Relaxed point defects in Ge (P63/mmc)

Each is one defect in a periodic cell, named by the atoms that it adds and removes. Nearby atoms may have rearranged, and its site needn't be the most stable one. Unless it was free, the lattice is the bulk crystal's, which may come from another functional.

N in place of one Ge atom (Ge55N, atomic moments summing to 0.5 μB), loosely relaxed in r2SCAN:
56
Lattice="-8.0077 -6.9348 0 -10.0096 3.4674 0 0 0 -13.143" pbc="T T T"
Ge -10.051 -3.548 -11.927
Ge -6.059 -3.522 -11.915
Ge -14.105 -3.407 -11.93
Ge -3.912 -0.027 -11.933
N -0.025 -0.009 -11.925
Ge -11.932 0.067 -11.932
Ge -7.982 0.073 -11.915
Ge -8.049 -4.909 -11.22
Ge -1.729 -0.994 -11.205
Ge -8.273 2.487 -11.21
Ge -12.11 -4.624 -11.098
Ge -9.951 -1.186 -11.114
Ge -5.964 -1.168 -11.075
Ge -13.984 -1.071 -11.087
Ge -8.024 -4.67 -8.7
Ge -1.962 -1.108 -8.699
Ge -8.071 2.365 -8.695
Ge -12.053 -4.604 -8.625
Ge -10.007 -1.157 -8.639
Ge -14.01 -1.112 -8.613
Ge -6.014 -1.138 -8.6
Ge -14.069 -3.454 -7.821
Ge -10.021 -3.502 -7.839
Ge -6.047 -3.492 -7.821
Ge -11.997 0.023 -7.824
Ge -8.035 0.025 -7.825
Ge -3.995 -0.005 -7.821
Ge -0.021 -0.005 -7.751
Ge -9.997 -3.494 -5.362
Ge -11.987 0.017 -5.351
Ge -14.041 -3.464 -5.348
Ge -6.027 -3.49 -5.345
Ge -8.01 0.021 -5.347
Ge -3.973 -0.01 -5.349
Ge -10.008 3.461 -5.311
Ge -12.015 -2.336 -4.568
Ge -9.989 -5.818 -4.466
Ge -16.052 -2.346 -4.454
Ge -8.021 -2.321 -4.533
Ge -4.014 -2.347 -4.546
Ge -5.995 1.132 -4.54
Ge -10.005 1.159 -4.457
Ge -12.019 -2.313 -2.082
Ge -4.005 -2.32 -2.063
Ge -6.008 1.158 -2.059
Ge -9.981 -5.809 -1.962
Ge -8.021 -2.322 -2.047
Ge -10.002 1.189 -1.951
Ge -16.066 -2.332 -1.948
Ge -10.03 -3.462 -1.231
Ge -14.012 -3.444 -1.236
Ge -6.002 -3.449 -1.222
Ge -12.006 0.006 -1.235
Ge -7.99 0.002 -1.218
Ge -4.008 0.005 -1.235
Ge -8.014 -6.927 -0.896

N in place of one Ge atom (Ge55N, charge -1), relaxed in HSE06:
56
Lattice="-8.0077 -6.9348 0 -10.0096 3.4674 0 0 0 -13.143" pbc="T T T"
Ge -10.043 -3.671 -11.945
Ge -6.094 -3.608 -11.943
Ge -14.191 -3.391 -11.944
Ge -3.874 -0.046 -11.946
Ge -11.88 0.054 -11.927
Ge -8.025 0.078 -11.922
Ge -8.047 -5.037 -11.096
Ge -12.171 -4.643 -11.134
Ge -9.933 -1.273 -11.124
Ge -5.978 -1.187 -11.142
Ge -13.97 -1.055 -11.097
N -10.032 3.387 -11.117
Ge -1.688 -1.027 -11.011
Ge -8.322 2.481 -11.022
Ge -12.019 -4.612 -8.657
Ge -6.01 -1.139 -8.662
Ge -8.015 -4.638 -8.634
Ge -14.016 -1.126 -8.619
Ge -10.004 -1.14 -8.647
Ge -1.987 -1.128 -8.567
Ge -8.027 2.347 -8.573
Ge -14.006 -3.467 -7.806
Ge -10.017 -3.466 -7.827
Ge -6.028 -3.459 -7.819
Ge -12.014 -0.006 -7.794
Ge -8.011 -0.003 -7.801
Ge -4.03 -0.005 -7.809
Ge -8.017 -6.928 -7.725
Ge -13.985 -3.464 -5.356
Ge -10.001 -3.458 -5.366
Ge -5.999 -3.45 -5.364
Ge -4.005 -0.004 -5.357
Ge -7.995 -6.922 -5.305
Ge -11.987 0.009 -5.334
Ge -7.998 0.008 -5.335
Ge -10.023 -5.784 -4.553
Ge -15.989 -2.312 -4.559
Ge -12.002 -2.322 -4.506
Ge -8.008 -2.323 -4.51
Ge -3.999 -2.331 -4.515
Ge -5.998 1.144 -4.508
Ge -9.996 1.151 -4.498
Ge -9.917 -5.822 -2.11
Ge -16.108 -2.341 -2.12
Ge -12.016 -2.295 -2.018
Ge -8.017 -2.308 -2.021
Ge -4.002 -2.3 -2.024
Ge -6.007 1.166 -2.018
Ge -10.002 1.323 -2.029
Ge -10.022 -3.509 -1.261
Ge -6.001 -3.496 -1.261
Ge -14.069 -3.407 -1.266
Ge -3.945 0.049 -1.264
Ge -8.048 0.048 -1.243
Ge -11.952 0.059 -1.249
Ge -7.99 -6.812 -0.942

Ta in place of one Ge atom (Ge55Ta, charge +1), loosely relaxed in r2SCAN:
56
Lattice="-8.0077 -6.9348 0 -10.0096 3.4674 0 0 0 -13.143" pbc="T T T"
Ta -17.317 -3.058 -12.207
Ge -5.986 -3.572 -11.909
Ge -14.101 -3.381 -11.933
Ge -10.16 -3.383 -11.92
Ge -7.882 -0.111 -11.908
Ge -3.827 -0.022 -11.922
Ge -11.928 0.189 -11.908
Ge -1.546 -0.858 -11.267
Ge -12.129 -4.638 -11.097
Ge -5.86 -1.247 -11.085
Ge -13.921 -1.075 -11.071
Ge -10.004 -1.087 -11.097
Ge -8.221 -4.552 -10.966
Ge -8.043 2.135 -10.943
Ge -1.937 -1.094 -8.76
Ge -12.029 -4.598 -8.624
Ge -14.004 -1.123 -8.605
Ge -10.002 -1.128 -8.629
Ge -5.975 -1.148 -8.621
Ge -8.019 -4.581 -8.526
Ge -7.988 2.317 -8.503
Ge -12.002 0.047 -7.851
Ge -3.966 -0.005 -7.853
Ge -5.997 -3.46 -7.774
Ge -14.005 -3.445 -7.765
Ge -10.046 -3.445 -7.793
Ge -7.993 -0.038 -7.783
Ge -0.01 -0.001 -7.773
Ge -12.003 0.008 -5.386
Ge -3.997 -0.024 -5.39
Ge -14.02 -3.466 -5.312
Ge -10.026 -3.455 -5.35
Ge -6.002 -3.484 -5.317
Ge -7.982 -0.032 -5.338
Ge -10.016 3.458 -5.329
Ge -10.036 -5.794 -4.575
Ge -10 1.112 -4.562
Ge -16.051 -2.353 -4.485
Ge -8.016 -2.354 -4.508
Ge -12.024 -2.314 -4.529
Ge -3.995 -2.34 -4.532
Ge -5.994 1.125 -4.538
Ge -10.125 -5.757 -2.126
Ge -12.047 -2.319 -2.058
Ge -4.011 -2.328 -2.059
Ge -10.035 1.039 -2.099
Ge -6.029 1.128 -2.06
Ge -16.081 -2.355 -1.977
Ge -8.027 -2.345 -2.034
Ge -0.218 -0.109 -1.316
Ge -14.036 -3.478 -1.236
Ge -10.043 -3.464 -1.222
Ge -6.011 -3.478 -1.215
Ge -12.036 -0.01 -1.205
Ge -8.005 -0.014 -1.212
Ge -4.04 -0.01 -1.219

Ta in place of one Ge atom (Ge55Ta, charge -1, atomic moments summing to 1.2 μB), loosely relaxed in r2SCAN:
56
Lattice="-8.0077 -6.9348 0 -10.0096 3.4674 0 0 0 -13.143" pbc="T T T"
Ge -13.995 -3.5 -11.909
Ge -5.972 -3.47 -11.918
Ge -10.003 -3.391 -11.909
Ge -12.07 -0.001 -11.918
Ge -7.987 -0.018 -11.918
Ge -4.018 0.029 -11.924
Ta -10.034 3.438 -11.869
Ge -11.971 -4.589 -11.108
Ge -8.02 -4.557 -11.086
Ge -14.026 -1.199 -11.104
Ge -5.991 -1.165 -11.119
Ge -2.114 -1.194 -11.065
Ge -10.035 -1.086 -11.103
Ge -7.944 2.266 -11.066
Ge -12.004 -4.596 -8.633
Ge -8.008 -4.571 -8.628
Ge -2.038 -1.154 -8.613
Ge -14.022 -1.145 -8.631
Ge -10.015 -1.122 -8.631
Ge -6.006 -1.137 -8.643
Ge -7.979 2.307 -8.61
Ge -14.012 -3.471 -7.789
Ge -6.008 -3.46 -7.798
Ge -10.018 -3.45 -7.801
Ge -12.028 -0.013 -7.791
Ge -8.011 -0.015 -7.795
Ge -4.028 0.013 -7.797
Ge -0.006 0.001 -7.837
Ge -18.005 -3.465 -5.371
Ge -10.001 -3.452 -5.353
Ge -5.983 -3.454 -5.351
Ge -4.004 0.01 -5.351
Ge -13.988 -3.465 -5.345
Ge -12.003 -0.007 -5.346
Ge -7.989 -0.011 -5.347
Ge -10.01 -5.786 -4.551
Ge -16.003 -2.324 -4.546
Ge -12.004 -2.329 -4.503
Ge -7.999 -2.336 -4.514
Ge -3.99 -2.32 -4.519
Ge -10.002 1.13 -4.548
Ge -6.006 1.143 -4.515
Ge -10.013 -5.779 -2.086
Ge -16.021 -2.327 -2.08
Ge -10.021 1.151 -2.077
Ge -12.023 -2.319 -2.034
Ge -8.008 -2.324 -2.039
Ge -4.008 -2.311 -2.044
Ge -6.016 1.15 -2.041
Ge -8.01 -6.918 -1.257
Ge -14.019 -3.46 -1.218
Ge -10.014 -3.46 -1.222
Ge -5.995 -3.475 -1.229
Ge -12.012 0.01 -1.228
Ge -8.018 0.006 -1.229
Ge -4 0.021 -1.233

Ta in place of one Ge atom (Ge55Ta, charge -3), loosely relaxed in r2SCAN:
56
Lattice="-8.0077 -6.9348 0 -10.0096 3.4674 0 0 0 -13.143" pbc="T T T"
Ge -3.889 0.02 -11.959
Ge -13.926 -3.525 -11.902
Ge -6.022 -3.486 -11.852
Ge -7.943 -0.081 -11.942
Ge -11.919 -0.041 -11.923
Ge -7.901 -6.802 -11.816
Ge -9.529 -3.779 -11.601
Ge -1.907 -1.171 -11.153
Ge -5.871 -1.141 -11.177
Ge -11.83 -4.588 -11.13
Ge -9.923 -1.319 -11.126
Ge -13.962 -1.178 -11.139
Ge -7.942 2.219 -11.145
Ta -7.535 -4.792 -10.216
Ge -12.168 -4.602 -8.658
Ge -5.907 -1.161 -8.707
Ge -13.98 -1.149 -8.667
Ge -2.014 -1.073 -8.686
Ge -10.009 -1.024 -8.662
Ge -8.056 2.205 -8.677
Ge -8.996 -4.284 -8.496
Ge -7.974 -6.785 -8.177
Ge -6.109 -3.542 -8.211
Ge -14.153 -3.479 -7.848
Ge -7.918 -0.089 -7.823
Ge -3.983 0.037 -7.821
Ge -12.012 0.098 -7.838
Ge -10.662 -3.073 -7.469
Ge -7.973 -6.86 -5.609
Ge -6.046 -3.474 -5.619
Ge -14.019 -3.44 -5.368
Ge -11.991 0.028 -5.37
Ge -7.993 0.01 -5.369
Ge -3.983 0.02 -5.372
Ge -10.085 -3.398 -5.146
Ge -9.964 -5.803 -4.577
Ge -16.039 -2.292 -4.588
Ge -4.054 -2.341 -4.628
Ge -9.999 1.222 -4.604
Ge -7.973 -2.326 -4.549
Ge -5.995 1.156 -4.539
Ge -12.079 -2.27 -4.378
Ge -9.93 -5.779 -2.08
Ge -7.979 -2.371 -2.06
Ge -16.011 -2.298 -2.076
Ge -4.012 -2.333 -2.115
Ge -9.967 1.171 -2.089
Ge -5.972 1.156 -2.059
Ge -11.968 -2.323 -1.922
Ge -7.972 -0.032 -1.264
Ge -3.938 0.009 -1.283
Ge -17.964 -3.465 -1.157
Ge -14.005 -3.454 -1.211
Ge -5.964 -3.463 -1.179
Ge -11.983 0.038 -1.243
Ge -9.926 -3.507 -1.049

Ta in place of one Ge atom (Ge55Ta, charge -2, atomic moments summing to 0.7 μB), loosely relaxed in r2SCAN:
56
Lattice="-8.0077 -6.9348 0 -10.0096 3.4674 0 0 0 -13.143" pbc="T T T"
Ge -13.979 -3.491 -11.927
Ge -9.971 -3.386 -11.908
Ge -5.958 -3.45 -11.931
Ge -12.061 -0.003 -11.928
Ge -7.983 0.005 -11.925
Ge -4.018 0.047 -11.931
Ta -10.017 3.451 -11.873
Ge -11.953 -4.573 -11.118
Ge -7.985 -4.562 -11.087
Ge -14.021 -1.195 -11.115
Ge -2.099 -1.179 -11.128
Ge -10.023 -1.077 -11.115
Ge -5.99 -1.143 -11.129
Ge -7.933 2.3 -11.073
Ge -2.052 -1.158 -8.662
Ge -6.02 -1.138 -8.656
Ge -12.019 -4.595 -8.645
Ge -8.019 -4.578 -8.635
Ge -14.037 -1.155 -8.647
Ge -10.029 -1.127 -8.646
Ge -7.997 2.303 -8.621
Ge -0.021 -0.003 -7.856
Ge -14.023 -3.473 -7.797
Ge -6.012 -3.461 -7.808
Ge -10.025 -3.449 -7.809
Ge -12.038 -0.013 -7.811
Ge -8.019 -0.018 -7.804
Ge -4.03 0.013 -7.817
Ge -7.999 -6.928 -5.387
Ge -13.989 -3.456 -5.352
Ge -10 -3.445 -5.358
Ge -5.981 -3.45 -5.357
Ge -12.001 0 -5.358
Ge -7.987 -0.009 -5.354
Ge -4.002 0.016 -5.364
Ge -10.008 -5.777 -4.554
Ge -9.997 1.135 -4.554
Ge -16.005 -2.319 -4.549
Ge -11.998 -2.32 -4.504
Ge -7.99 -2.33 -4.512
Ge -3.984 -2.312 -4.523
Ge -6.003 1.151 -4.524
Ge -10.023 -5.781 -2.089
Ge -16.043 -2.335 -2.081
Ge -10.025 1.14 -2.085
Ge -6.025 1.144 -2.052
Ge -12.031 -2.326 -2.035
Ge -8.013 -2.331 -2.04
Ge -4.009 -2.316 -2.046
Ge -14.028 -3.465 -1.229
Ge -10.019 -3.464 -1.223
Ge -5.994 -3.478 -1.235
Ge -12.014 0 -1.234
Ge -8.023 0 -1.236
Ge -4.01 0.021 -1.239
Ge -0.026 0 -1.245

Ta in place of one Ge atom (Ge55Ta, atomic moments summing to 0.6 μB), loosely relaxed in r2SCAN:
56
Lattice="-8.0077 -6.9348 0 -10.0096 3.4674 0 0 0 -13.143" pbc="T T T"
Ge -10.066 -3.414 -11.971
Ge -5.931 -3.439 -11.981
Ge -14.017 -3.477 -11.913
Ge -12.041 0.044 -11.917
Ge -8.001 -0.042 -11.913
Ge -3.998 0.026 -11.927
Ge -9.968 3.432 -11.949
Ge -12.021 -4.617 -11.094
Ta -8.002 -4.584 -11.074
Ge -14.019 -1.158 -11.085
Ge -5.979 -1.154 -11.095
Ge -10.054 -1.124 -11.101
Ge -2.022 -1.122 -11.093
Ge -7.981 2.261 -11.094
Ge -12.028 -4.608 -8.625
Ge -6.006 -1.157 -8.622
Ge -14.03 -1.142 -8.614
Ge -10.02 -1.149 -8.628
Ge -2.017 -1.141 -8.624
Ge -8.016 2.311 -8.624
Ge -8.018 -4.633 -8.53
Ge -14.036 -3.475 -7.802
Ge -10.048 -3.471 -7.77
Ge -6.01 -3.472 -7.759
Ge -12.025 -0.006 -7.807
Ge -8.018 -0.017 -7.808
Ge -4.022 -0.004 -7.802
Ge -10.028 3.419 -7.76
Ge -14.008 -3.47 -5.35
Ge -11.993 0.003 -5.358
Ge -7.988 -0.005 -5.352
Ge -3.991 0.01 -5.353
Ge -10.006 -3.46 -5.32
Ge -5.975 -3.459 -5.317
Ge -9.997 3.447 -5.316
Ge -10.005 -5.799 -4.521
Ge -16.008 -2.332 -4.522
Ge -12.025 -2.319 -4.525
Ge -7.997 -2.329 -4.523
Ge -3.974 -2.316 -4.532
Ge -9.995 1.115 -4.512
Ge -6 1.137 -4.525
Ge -10.006 -5.775 -2.05
Ge -16.009 -2.314 -2.054
Ge -12.033 -2.298 -2.059
Ge -8.002 -2.308 -2.058
Ge -3.973 -2.29 -2.075
Ge -10.001 1.132 -2.045
Ge -6.002 1.158 -2.049
Ge -18.006 -3.469 -1.252
Ge -10.021 -3.435 -1.269
Ge -5.963 -3.438 -1.281
Ge -14.009 -3.455 -1.219
Ge -12.007 0.023 -1.22
Ge -7.991 0.007 -1.218
Ge -3.994 0.024 -1.231

Ta in place of one Ge atom (Ge55Ta, charge +1), relaxed in HSE06:
56
Lattice="-8.0077 -6.9348 0 -10.0096 3.4674 0 0 0 -13.143" pbc="T T T"
Ta -17.336 -3.066 -12.206
Ge -5.986 -3.589 -11.921
Ge -14.108 -3.374 -11.942
Ge -10.176 -3.381 -11.934
Ge -7.87 -0.115 -11.917
Ge -3.832 -0.018 -11.928
Ge -11.915 0.188 -11.911
Ge -1.558 -0.86 -11.263
Ge -12.14 -4.637 -11.087
Ge -5.855 -1.264 -11.078
Ge -13.914 -1.07 -11.07
Ge -9.992 -1.09 -11.09
Ge -8.23 -4.544 -10.976
Ge -8.039 2.134 -10.95
Ge -1.93 -1.097 -8.759
Ge -12.03 -4.599 -8.613
Ge -14.004 -1.125 -8.603
Ge -10.002 -1.126 -8.623
Ge -5.981 -1.15 -8.615
Ge -8.018 -4.58 -8.53
Ge -7.989 2.321 -8.503
Ge -3.964 -0.01 -7.857
Ge -8.015 -6.93 -7.766
Ge -5.996 -3.462 -7.767
Ge -14.006 -3.443 -7.754
Ge -10.045 -3.444 -7.789
Ge -12.003 0.047 -7.843
Ge -7.995 -0.032 -7.778
Ge -12.006 0.015 -5.377
Ge -3.989 -0.024 -5.393
Ge -14.02 -3.47 -5.298
Ge -10.025 -3.453 -5.344
Ge -6.006 -3.486 -5.309
Ge -7.983 -0.03 -5.331
Ge -10.018 3.457 -5.318
Ge -10.034 -5.79 -4.576
Ge -10 1.112 -4.559
Ge -16.052 -2.353 -4.478
Ge -12.024 -2.31 -4.529
Ge -8.016 -2.35 -4.507
Ge -4.001 -2.336 -4.536
Ge -5.988 1.118 -4.541
Ge -10.122 -5.753 -2.127
Ge -12.044 -2.313 -2.059
Ge -4.013 -2.328 -2.067
Ge -10.031 1.038 -2.098
Ge -6.023 1.128 -2.065
Ge -16.085 -2.363 -1.97
Ge -8.025 -2.341 -2.037
Ge -0.221 -0.111 -1.316
Ge -14.035 -3.479 -1.247
Ge -10.04 -3.461 -1.235
Ge -6.012 -3.483 -1.229
Ge -12.037 -0.002 -1.21
Ge -7.998 -0.012 -1.221
Ge -4.034 -0.013 -1.228

Ta in place of one Ge atom (Ge55Ta, atomic moments summing to 0.6 μB), relaxed in HSE06:
56
Lattice="-8.0077 -6.9348 0 -10.0096 3.4674 0 0 0 -13.143" pbc="T T T"
Ge -14.009 -3.471 -11.923
Ge -5.981 -3.5 -11.925
Ge -10.03 -3.405 -11.915
Ge -12.047 0.003 -11.922
Ge -7.967 -0.034 -11.914
Ge -4.003 0.025 -11.938
Ta -10.02 3.426 -11.902
Ge -12.001 -4.597 -11.1
Ge -8.044 -4.582 -11.077
Ge -14.017 -1.183 -11.079
Ge -5.97 -1.191 -11.111
Ge -2.091 -1.181 -11.052
Ge -10.024 -1.098 -11.096
Ge -7.95 2.256 -11.052
Ge -12.011 -4.604 -8.629
Ge -8.014 -4.59 -8.614
Ge -2.038 -1.157 -8.597
Ge -14.022 -1.148 -8.61
Ge -10.017 -1.128 -8.625
Ge -6.01 -1.142 -8.637
Ge -7.995 2.307 -8.594
Ge -14.016 -3.476 -7.792
Ge -10.025 -3.455 -7.807
Ge -6.013 -3.463 -7.803
Ge -12.025 -0.016 -7.785
Ge -8.016 -0.02 -7.79
Ge -4.032 0.008 -7.794
Ge -0.015 -0.006 -7.822
Ge -18.005 -3.459 -5.36
Ge -9.999 -3.451 -5.356
Ge -5.989 -3.453 -5.355
Ge -13.987 -3.467 -5.348
Ge -11.999 -0.002 -5.337
Ge -7.993 -0.006 -5.337
Ge -4.002 0.009 -5.347
Ge -10.01 -5.782 -4.553
Ge -15.997 -2.319 -4.56
Ge -12.003 -2.327 -4.513
Ge -8 -2.332 -4.52
Ge -3.994 -2.321 -4.528
Ge -10.002 1.144 -4.533
Ge -6.005 1.143 -4.519
Ge -10.023 -5.76 -2.087
Ge -16.008 -2.309 -2.1
Ge -4.012 -2.313 -2.056
Ge -10.01 1.152 -2.054
Ge -12.021 -2.309 -2.043
Ge -8.01 -2.312 -2.048
Ge -6.006 1.154 -2.048
Ge -8.004 -6.891 -1.292
Ge -14.02 -3.455 -1.234
Ge -6.005 -3.467 -1.237
Ge -10.013 -3.445 -1.226
Ge -12.016 0.021 -1.231
Ge -8.001 0.013 -1.223
Ge -3.992 0.013 -1.243

Ta in place of one Ge atom (Ge55Ta, charge -3, atomic moments summing to 1.2 μB), loosely relaxed in HSE06:
56
Lattice="-8.0077 -6.9348 0 -10.0096 3.4674 0 0 0 -13.143" pbc="T T T"
Ge -14.244 -3.395 -11.979
Ge -10.156 -3.409 -11.953
Ge -6.144 -3.758 -11.913
Ge -3.919 -0.064 -11.868
Ge -7.912 0.001 -11.883
Ge -11.952 0.131 -11.883
Ta -7.674 -6.009 -11.603
Ge -12.266 -4.576 -11.191
Ge -5.962 -1.347 -11.166
Ge -13.984 -1.082 -11.157
Ge -1.624 -0.923 -11.247
Ge -9.975 -1.109 -11.135
Ge -8.209 2.334 -11.12
Ge -9.703 -5.261 -10.438
Ge -7.833 -4.773 -8.762
Ge -1.949 -1.159 -8.751
Ge -11.982 -4.615 -8.712
Ge -13.956 -1.165 -8.668
Ge -9.948 -1.196 -8.655
Ge -5.966 -1.169 -8.684
Ge -7.961 2.298 -8.65
Ge -9.894 -3.563 -7.877
Ge -5.95 -3.488 -7.853
Ge -11.949 -0.018 -7.853
Ge -3.956 -0.023 -7.876
Ge -13.984 -3.479 -7.811
Ge -7.964 -0.027 -7.824
Ge -9.984 3.383 -7.772
Ge -13.982 -3.454 -5.369
Ge -9.968 -3.46 -5.391
Ge -5.964 -3.462 -5.393
Ge -11.943 0.013 -5.379
Ge -7.959 -0.008 -5.353
Ge -3.95 0.017 -5.401
Ge -9.964 3.442 -5.341
Ge -15.986 -2.317 -4.56
Ge -3.953 -2.316 -4.559
Ge -9.962 -5.79 -4.522
Ge -11.979 -2.318 -4.54
Ge -7.971 -2.337 -4.514
Ge -9.954 1.138 -4.457
Ge -5.959 1.143 -4.53
Ge -16.016 -2.285 -2.122
Ge -11.974 -2.281 -2.063
Ge -3.943 -2.282 -2.074
Ge -9.91 -5.802 -2.041
Ge -7.938 -2.313 -2.028
Ge -5.952 1.167 -2.043
Ge -9.953 1.268 -1.967
Ge -9.974 -3.462 -1.255
Ge -14.012 -3.409 -1.278
Ge -5.901 -3.451 -1.216
Ge -11.939 0.047 -1.21
Ge -7.964 0.032 -1.206
Ge -3.932 0.037 -1.204
Ge -7.907 -6.805 -0.979

Cr in place of one Ge atom (CrGe55, charge +2, atomic moments summing to 2.1 μB), loosely relaxed in r2SCAN:
56
Lattice="-8.0077 -6.9348 0 -10.0096 3.4674 0 0 0 -13.143" pbc="T T T"
Ge -6.001 -3.47 -11.928
Ge -13.992 -3.444 -11.933
Ge -10.013 -3.439 -11.926
Ge -12.028 0.014 -11.935
Ge -7.98 0.015 -11.928
Ge -4.024 0.024 -11.944
Cr -10.033 3.402 -11.859
Ge -12.013 -4.612 -11.096
Ge -8.029 -4.65 -11.106
Ge -14.032 -1.153 -11.086
Ge -5.999 -1.178 -11.083
Ge -2.098 -1.172 -11.089
Ge -10.016 -1.131 -11.1
Ge -7.955 2.309 -11.089
Ge -12.025 -4.6 -8.636
Ge -8.014 -4.604 -8.643
Ge -14.022 -1.128 -8.63
Ge -10.014 -1.144 -8.639
Ge -6.011 -1.143 -8.625
Ge -2.025 -1.145 -8.636
Ge -8.003 2.317 -8.633
Ge -8.013 -6.922 -7.801
Ge -10.016 -3.457 -7.803
Ge -6.018 -3.454 -7.791
Ge -14.02 -3.438 -7.793
Ge -12.008 0.009 -7.795
Ge -8.017 0.01 -7.791
Ge -4.019 0.028 -7.795
Ge -14.009 -3.48 -5.36
Ge -10.004 -3.484 -5.362
Ge -6.004 -3.482 -5.353
Ge -11.998 -0.014 -5.358
Ge -7.998 -0.019 -5.351
Ge -3.994 -0.016 -5.36
Ge -10.002 3.449 -5.36
Ge -9.991 -5.79 -4.515
Ge -16.009 -2.323 -4.514
Ge -11.997 -2.321 -4.519
Ge -8 -2.323 -4.506
Ge -3.99 -2.325 -4.521
Ge -5.992 1.15 -4.517
Ge -9.994 1.15 -4.508
Ge -9.993 -5.778 -2.058
Ge -16.024 -2.309 -2.059
Ge -12.01 -2.305 -2.065
Ge -8.007 -2.306 -2.051
Ge -3.998 -2.306 -2.065
Ge -10.002 1.167 -2.051
Ge -6 1.171 -2.063
Ge -8.004 -6.926 -1.183
Ge -14.015 -3.454 -1.232
Ge -10.022 -3.469 -1.224
Ge -6.005 -3.468 -1.229
Ge -12.012 0.004 -1.233
Ge -8.004 0.004 -1.226
Ge -4.01 0.007 -1.239

Cr in place of one Ge atom (CrGe55, atomic moments summing to 2 μB), relaxed in r2SCAN:
56
Lattice="-8.0077 -6.9348 0 -10.0096 3.4674 0 0 0 -13.143" pbc="T T T"
Ge -14.001 -3.451 -11.926
Ge -5.999 -3.474 -11.925
Ge -10.022 -3.436 -11.925
Ge -12.031 0.018 -11.929
Ge -7.986 0.013 -11.925
Ge -4.006 0.009 -11.935
Cr -10.03 3.419 -11.879
Ge -12.011 -4.61 -11.099
Ge -8.032 -4.649 -11.112
Ge -14.024 -1.151 -11.089
Ge -5.996 -1.167 -11.093
Ge -2.052 -1.152 -11.087
Ge -10.013 -1.121 -11.102
Ge -7.985 2.324 -11.095
Ge -12.018 -4.601 -8.626
Ge -8.011 -4.601 -8.639
Ge -14.019 -1.135 -8.618
Ge -10.012 -1.137 -8.63
Ge -6.01 -1.14 -8.622
Ge -2.023 -1.143 -8.624
Ge -8.002 2.323 -8.624
Ge -14.026 -3.463 -7.793
Ge -10.02 -3.467 -7.809
Ge -6.019 -3.469 -7.799
Ge -12.017 -0.005 -7.799
Ge -8.022 -0.006 -7.8
Ge -4.024 0.009 -7.796
Ge -0.012 -0.002 -7.809
Ge -18.003 -3.468 -5.354
Ge -9.991 -3.465 -5.354
Ge -13.995 -3.465 -5.343
Ge -5.997 -3.467 -5.346
Ge -11.995 0.002 -5.348
Ge -7.991 0.002 -5.344
Ge -3.992 0.002 -5.346
Ge -9.998 -5.795 -4.532
Ge -16.012 -2.332 -4.526
Ge -11.999 -2.329 -4.529
Ge -8.002 -2.328 -4.521
Ge -3.998 -2.331 -4.532
Ge -10.001 1.141 -4.527
Ge -5.999 1.142 -4.523
Ge -10.005 -5.786 -2.056
Ge -16.023 -2.322 -2.054
Ge -12.016 -2.312 -2.057
Ge -4.007 -2.314 -2.057
Ge -8.012 -2.32 -2.045
Ge -10.013 1.159 -2.048
Ge -6.009 1.157 -2.049
Ge -8 -6.917 -1.188
Ge -14.011 -3.451 -1.231
Ge -10.018 -3.46 -1.232
Ge -5.999 -3.465 -1.233
Ge -12.012 0.013 -1.236
Ge -8.007 0.009 -1.231
Ge -4.001 0.013 -1.24

Cr in place of one Ge atom (CrGe55, charge -2, atomic moments summing to 3.1 μB), relaxed in r2SCAN:
56
Lattice="-8.0077 -6.9348 0 -10.0096 3.4674 0 0 0 -13.143" pbc="T T T"
Ge -6.064 -3.482 -12.017
Ge -13.993 -3.464 -11.885
Ge -17.916 -3.403 -11.905
Ge -9.883 -3.414 -11.879
Ge -7.972 -0.033 -11.888
Ge -12.045 0.078 -11.888
Ge -3.973 0.055 -11.89
Ge -11.938 -4.548 -11.114
Ge -5.951 -1.195 -11.132
Ge -14.069 -1.114 -11.133
Ge -10.048 -1.107 -11.123
Ge -1.947 -1.076 -11.11
Ge -7.983 2.276 -11.109
Cr -7.939 -4.601 -10.997
Ge -12.029 -4.585 -8.636
Ge -8.107 -4.635 -8.568
Ge -10.038 -1.151 -8.637
Ge -6.021 -1.165 -8.648
Ge -14.072 -1.124 -8.647
Ge -2.007 -1.123 -8.628
Ge -8.05 2.339 -8.627
Ge -14.05 -3.463 -7.821
Ge -6.083 -3.49 -7.783
Ge -12.052 -0.002 -7.828
Ge -8.031 -0.002 -7.827
Ge -4.033 0.005 -7.823
Ge -10.056 -3.466 -7.726
Ge -0.035 0.002 -7.726
Ge -14.021 -3.462 -5.359
Ge -12.009 0.006 -5.373
Ge -7.997 -0.001 -5.367
Ge -3.993 0.021 -5.365
Ge -5.994 -3.463 -5.336
Ge -10.045 -3.436 -5.296
Ge -10.015 3.436 -5.297
Ge -10.013 -5.785 -4.494
Ge -16.021 -2.337 -4.512
Ge -12.055 -2.305 -4.489
Ge -8.011 -2.324 -4.521
Ge -3.989 -2.307 -4.544
Ge -10.009 1.104 -4.499
Ge -6.006 1.141 -4.523
Ge -7.996 -2.302 -2.056
Ge -3.962 -2.27 -2.083
Ge -9.987 -5.751 -2.017
Ge -16.012 -2.299 -2.046
Ge -12.021 -2.289 -2.025
Ge -9.994 1.14 -2.036
Ge -5.993 1.171 -2.04
Ge -5.947 -3.414 -1.284
Ge -14.01 -3.439 -1.198
Ge -10.004 -3.413 -1.187
Ge -12.005 0.036 -1.198
Ge -7.982 0.013 -1.203
Ge -3.979 0.041 -1.207
Ge -9.988 3.46 -1.204
